Relaxed structures: CrNi6Sn

A uniaxial stress strained CrNi6Sn along [001]. Positive strain is tensile. The atoms and the rest of the lattice relaxed, so that the only stress is the imposed one.

CrNi6Sn (P4/mmm), -1% uniaxial strain along [001], spin-polarized, relaxed in PBEsol (VASP):
{"group": "P4/mmm", "cell": {"a": 3.603, "c": 7.083}, "sites": [["Cr", "1a", 0, 0, 0], ["Ni", "1c", 0.5, 0.5, 0], ["Ni", "1d", 0.5, 0.5, 0.5], ["Ni", "4i", 0, 0.5, 0.2325], ["Sn", "1b", 0, 0, 0.5]]}

CrNi6Sn (P4/mmm), -1% uniaxial strain along [001], spin-polarized, relaxed in r2SCAN (VASP):
{"group": "P4/mmm", "cell": {"a": 3.631, "c": 7.121}, "sites": [["Cr", "1a", 0, 0, 0], ["Ni", "1c", 0.5, 0.5, 0], ["Ni", "1d", 0.5, 0.5, 0.5], ["Ni", "4i", 0, 0.5, 0.2358], ["Sn", "1b", 0, 0, 0.5]]}

CrNi6Sn (P4/mmm), +1% uniaxial strain along [001], spin-polarized, relaxed in PBEsol (VASP):
{"group": "P4/mmm", "cell": {"a": 3.578, "c": 7.226}, "sites": [["Cr", "1a", 0, 0, 0], ["Ni", "1c", 0.5, 0.5, 0], ["Ni", "1d", 0.5, 0.5, 0.5], ["Ni", "4i", 0, 0.5, 0.2324], ["Sn", "1b", 0, 0, 0.5]]}

CrNi6Sn (P4/mmm), +1% uniaxial strain along [001], spin-polarized, relaxed in r2SCAN (VASP):
{"group": "P4/mmm", "cell": {"a": 3.604, "c": 7.264}, "sites": [["Cr", "1a", 0, 0, 0], ["Ni", "1c", 0.5, 0.5, 0], ["Ni", "1d", 0.5, 0.5, 0.5], ["Ni", "4i", 0, 0.5, 0.236], ["Sn", "1b", 0, 0, 0.5]]}

CrNi6Sn (P4/mmm), +2% uniaxial strain along [001], spin-polarized, relaxed in PBEsol (VASP):
{"group": "P4/mmm", "cell": {"a": 3.566, "c": 7.298}, "sites": [["Cr", "1a", 0, 0, 0], ["Ni", "1c", 0.5, 0.5, 0], ["Ni", "1d", 0.5, 0.5, 0.5], ["Ni", "4i", 0, 0.5, 0.2323], ["Sn", "1b", 0, 0, 0.5]]}

CrNi6Sn (P4/mmm), +2% uniaxial strain along [001], spin-polarized, relaxed in r2SCAN (VASP):
{"group": "P4/mmm", "cell": {"a": 3.593, "c": 7.336}, "sites": [["Cr", "1a", 0, 0, 0], ["Ni", "1c", 0.5, 0.5, 0], ["Ni", "1d", 0.5, 0.5, 0.5], ["Ni", "4i", 0, 0.5, 0.236], ["Sn", "1b", 0, 0, 0.5]]}

CrNi6Sn (P4/mmm), +2% uniaxial strain along [001], other dimensions held, spin-polarized, relaxed in PBEsol (VASP):
{"group": "P4/mmm", "cell": {"a": 3.59, "c": 7.298}, "sites": [["Cr", "1a", 0, 0, 0], ["Ni", "1c", 0.5, 0.5, 0], ["Ni", "1d", 0.5, 0.5, 0.5], ["Ni", "4i", 0, 0.5, 0.2321], ["Sn", "1b", 0, 0, 0.5]]}

CrNi6Sn (P4/mmm), +2% uniaxial strain along [001], other dimensions held, spin-polarized, relaxed in r2SCAN (VASP):
{"group": "P4/mmm", "cell": {"a": 3.618, "c": 7.336}, "sites": [["Cr", "1a", 0, 0, 0], ["Ni", "1c", 0.5, 0.5, 0], ["Ni", "1d", 0.5, 0.5, 0.5], ["Ni", "4i", 0, 0.5, 0.236], ["Sn", "1b", 0, 0, 0.5]]}
